Relaxed crystal structures

Ni2CuBe2 (I4mm), relaxed in r2SCAN:
{"group": "I4mm", "cell": {"a": 2.576, "c": 13.954}, "sites": [["Cu", "2a", 0, 0, 0], ["Ni", "2a", 0, 0, 0.6222], ["Be", "2a", 0, 0, 0.2129], ["Ni", "2a", 0, 0, 0.8081], ["Be", "2a", 0, 0, 0.4002]]}

Ta2Ni2Ru (I4/mmm), relaxed in r2SCAN:
{"group": "I4/mmm", "cell": {"a": 3.142, "c": 14.174}, "sites": [["Ru", "2a", 0, 0, 0], ["Ta", "4e", 0, 0, 0.3857], ["Ni", "4e", 0, 0, 0.2056]]}

Ni2PdGa2 (P3m1), relaxed in PBE:
{"group": "P3m1", "cell": {"a": 4.01, "c": 5.156}, "sites": [["Ni", "1a", 0, 0, 0.25], ["Pd", "1a", 0, 0, 0.7447], ["Ga", "1b", "1/3", "2/3", 0.0556], ["Ga", "1c", "2/3", "1/3", 0.4921], ["Ni", "1c", "2/3", "1/3", 0.0066]]}

ScNi2Si2 (I4/mmm), relaxed in PBE:
{"group": "I4/mmm", "cell": {"a": 3.828, "c": 9.565}, "sites": [["Sc", "2a", 0, 0, 0], ["Ni", "4d", 0, 0.5, 0.25], ["Si", "4e", 0, 0, 0.3784]]}
